Relaxed surfaces of Zr2ScN3 (P63mc)

Miller indices refer to the conventional cell with roughly a = 3.2 Å, c = 16.0 Å. A slab's termination, or an adsorbate's site, needn't be the most stable one. Unless it was free, the lattice is the bulk crystal's, which may come from another functional.

A (10-10) slab (24 N, 8 Sc and 16 Zr atoms), relaxed in r2SCAN:
48
Lattice="3.2107 0 0 0 15.9089 0 0 0 28.9027" pbc="T T F"
Zr 0 11.935 7.778
N 1.605 10.499 8.433
N 1.605 13.318 8.486
Zr 0 9.335 9.477
Sc 0 14.534 9.454
N 1.605 8.006 10.345
N 1.605 15.888 10.306
Zr 1.605 11.938 10.361
Zr 0 1.207 11.245
N 0 10.512 11.247
Sc 0 6.712 11.314
N 0 13.333 11.256
N 1.605 2.539 12.025
N 1.605 5.436 12.137
Zr 1.605 9.294 12.237
Sc 1.605 14.534 12.169
Zr 0 3.991 12.903
N 0 0.008 13.011
N 0 7.952 13.082
Zr 0 11.94 13.134
Zr 1.605 1.348 13.95
Sc 1.605 6.617 14.002
N 1.605 13.326 14.037
N 1.605 10.568 14.086
N 0 2.614 14.817
N 0 5.371 14.866
Sc 0 14.571 14.901
Zr 0 9.303 14.952
Zr 1.605 3.985 15.769
N 1.605 15.907 15.821
N 1.605 7.963 15.892
Zr 1.605 11.945 16
Zr 0 1.34 16.666
Sc 0 6.58 16.734
N 0 13.39 16.766
N 0 10.493 16.878
N 1.605 5.379 17.647
Sc 1.605 14.666 17.589
N 1.605 2.557 17.655
Zr 1.605 9.161 17.657
Zr 0 3.983 18.542
N 0 0.052 18.557
N 0 7.934 18.597
Zr 1.605 1.38 19.426
Sc 1.605 6.58 19.448
N 0 5.364 20.416
N 0 2.545 20.469
Zr 1.605 3.981 21.125

A (10-11) slab (24 N, 8 Sc and 16 Zr atoms), relaxed in r2SCAN with the first 24 atoms held:
48
Lattice="3.2107 0 0 1.6053 16.15 0 0 0 28.9089" pbc="T T F"
Zr 1.605 0.202 12.067
N 3.211 6.89 12.295
Sc 1.605 13.541 12.516
Sc 1.605 5.386 12.973
Zr 3.211 10.799 12.978
N 3.211 1.255 13.192
N 1.605 9.25 13.648
N 3.211 4.027 13.676
N 3.211 14.726 13.664
N 1.605 12.022 14.133
Zr 1.605 2.484 14.348
Zr 3.211 7.878 14.349
Zr 1.605 15.873 14.806
N 1.605 6.411 15.034
Sc 3.211 13.062 15.255
Sc 3.211 4.907 15.712
Zr 1.605 10.32 15.717
N 1.605 0.776 15.931
N 1.605 3.548 16.415
N 3.211 8.772 16.387
N 1.605 14.247 16.403
N 3.211 11.543 16.872
Zr 3.211 2.006 17.087
Zr 1.605 7.399 17.088
Zr 3.211 11.75 7.755
N 1.605 10.205 8.134
N 1.605 12.987 8.701
Zr 3.211 8.859 8.94
N 1.605 7.389 9.578
Sc 3.211 14.029 9.881
Sc 3.211 5.919 10.33
Zr 1.605 11.282 10.278
N 1.605 4.499 10.94
N 3.211 9.702 10.886
N 1.605 15.177 11.002
N 3.211 12.505 11.407
Zr 1.605 8.329 11.64
Zr 3.211 3.085 11.686
Zr 3.211 15.399 17.528
N 3.211 5.98 17.795
Sc 1.605 12.667 17.923
Sc 1.605 4.458 18.384
N 3.211 0.313 18.706
N 3.211 13.806 19.087
N 3.211 3.075 19.187
Zr 1.605 1.581 19.72
Zr 1.605 15.053 20.282
N 3.211 16.121 21.074

A (20-21) slab (48 N, 16 Sc and 32 Zr atoms), relaxed in r2SCAN with the first 54 atoms held:
96
Lattice="3.2107 0 0 1.6053 31.939 0 0 0 29.8813" pbc="T T F"
Zr 1.605 8.854 11.887
N 1.605 31.467 12.002
Sc 3.211 22.102 12.114
Zr 3.211 3.481 12.347
Sc 1.605 14.097 12.345
N 3.211 26.01 12.456
N 3.211 7.452 12.695
N 1.605 18.005 12.686
N 3.211 28.813 12.701
N 1.605 20.808 12.931
Zr 1.605 0.769 13.041
Zr 3.211 11.405 13.04
Zr 1.605 24.703 13.272
N 3.211 15.376 13.387
Sc 1.605 6.012 13.499
Zr 3.211 19.329 13.732
Sc 1.605 29.946 13.73
N 1.605 9.92 13.841
N 3.211 1.915 14.071
N 1.605 12.723 14.086
N 3.211 23.3 14.08
N 3.211 4.718 14.316
Zr 1.605 16.617 14.426
Zr 3.211 27.253 14.425
Zr 3.211 8.612 14.657
N 3.211 31.225 14.772
Sc 1.605 21.86 14.884
Zr 1.605 3.239 15.117
Sc 3.211 13.855 15.115
N 1.605 25.768 15.226
N 1.605 7.21 15.465
N 3.211 17.763 15.456
N 1.605 28.571 15.471
N 3.211 20.566 15.701
Zr 3.211 0.527 15.811
Zr 1.605 11.163 15.81
Zr 3.211 24.461 16.042
N 1.605 15.134 16.157
Sc 3.211 5.77 16.269
Zr 1.605 19.087 16.502
Sc 3.211 29.704 16.5
N 3.211 9.678 16.611
N 1.605 1.673 16.841
N 1.605 23.058 16.849
N 3.211 12.481 16.856
N 1.605 4.476 17.086
Zr 3.211 16.375 17.196
Zr 1.605 27.011 17.195
Zr 1.605 8.37 17.427
N 1.605 30.983 17.542
Sc 3.211 21.618 17.654
Zr 3.211 2.996 17.887
Sc 1.605 13.613 17.885
N 3.211 25.526 17.996
Zr 3.211 11.905 7.743
N 1.605 10.402 8.259
N 1.605 13.227 8.582
Zr 3.211 27.746 9.126
Zr 3.211 9.123 9.17
N 1.605 26.246 9.636
Sc 3.211 14.355 9.662
N 1.605 7.715 9.941
N 1.605 29.056 9.961
Zr 1.605 11.662 10.298
Zr 3.211 24.986 10.566
N 1.605 15.635 10.668
Sc 3.211 6.292 10.828
N 3.211 10.149 11.035
Sc 3.211 30.223 11.041
N 3.211 12.983 11.324
N 1.605 23.539 11.302
N 1.605 4.918 11.533
Zr 3.211 16.762 11.739
Zr 1.605 27.507 11.684
N 3.211 7.017 18.249
N 3.211 28.395 18.191
N 1.605 17.5 18.261
N 1.605 20.342 18.468
Zr 1.605 0.296 18.563
Zr 1.605 24.138 18.713
N 3.211 14.884 18.943
Sc 1.605 5.551 18.97
Zr 3.211 18.862 19.25
Sc 1.605 29.561 19.182
N 3.211 1.452 19.647
N 3.211 22.84 19.573
N 3.211 4.246 19.887
Zr 1.605 16.171 19.926
Sc 1.605 21.407 20.342
N 3.211 30.781 20.252
Zr 1.605 2.802 20.548
N 3.211 17.272 21.046
N 3.211 20.109 21.209
Zr 3.211 0.185 21.34
Zr 1.605 18.661 21.81
N 1.605 1.315 22.036

A (10-12) slab (24 N, 8 Sc and 16 Zr atoms), relaxed in r2SCAN with the first 20 atoms held:
48
Lattice="3.2107 0 0 0 16.8528 0 0 0 28.0704" pbc="T T F"
N 1.605 7.794 11.821
Zr 0 6.326 12.29
N 1.605 4.768 12.727
N 1.605 10.45 12.75
N 0 13.194 12.727
N 1.605 15.915 12.696
Sc 0 3.173 13.151
N 1.605 1.718 13.625
Zr 0 0.087 14.036
Zr 1.605 8.513 14.036
Sc 0 11.294 14.026
Zr 1.605 14.141 14.04
N 0 6.877 14.446
Zr 1.605 5.408 14.914
N 0 14.997 15.321
N 0 3.85 15.352
N 0 9.533 15.374
N 1.605 12.277 15.352
Sc 1.605 2.256 15.776
N 0 0.801 16.249
N 1.605 12.031 7.87
Sc 0 12.966 8.748
Zr 1.605 10.329 8.884
N 0 8.663 9.105
Zr 1.605 7.274 9.73
N 0 5.702 10.122
N 0 11.291 10.166
N 1.605 14.053 10.177
Sc 1.605 4.127 10.639
N 0 2.621 11.018
Zr 0 14.977 11.288
Zr 0 9.413 11.444
Sc 1.605 12.196 11.435
Zr 1.605 1.086 11.51
Zr 0 7.47 16.588
Zr 0 13.22 16.646
Zr 1.605 16.03 16.643
Sc 1.605 10.429 16.699
N 1.605 5.97 17.163
Zr 0 4.422 17.434
N 1.605 2.919 17.95
N 0 11.451 17.946
N 1.605 14.09 17.977
Sc 0 1.371 18.328
N 1.605 16.73 18.903
Zr 0 15.187 19.182
Zr 1.605 12.457 19.326
N 0 13.397 20.267
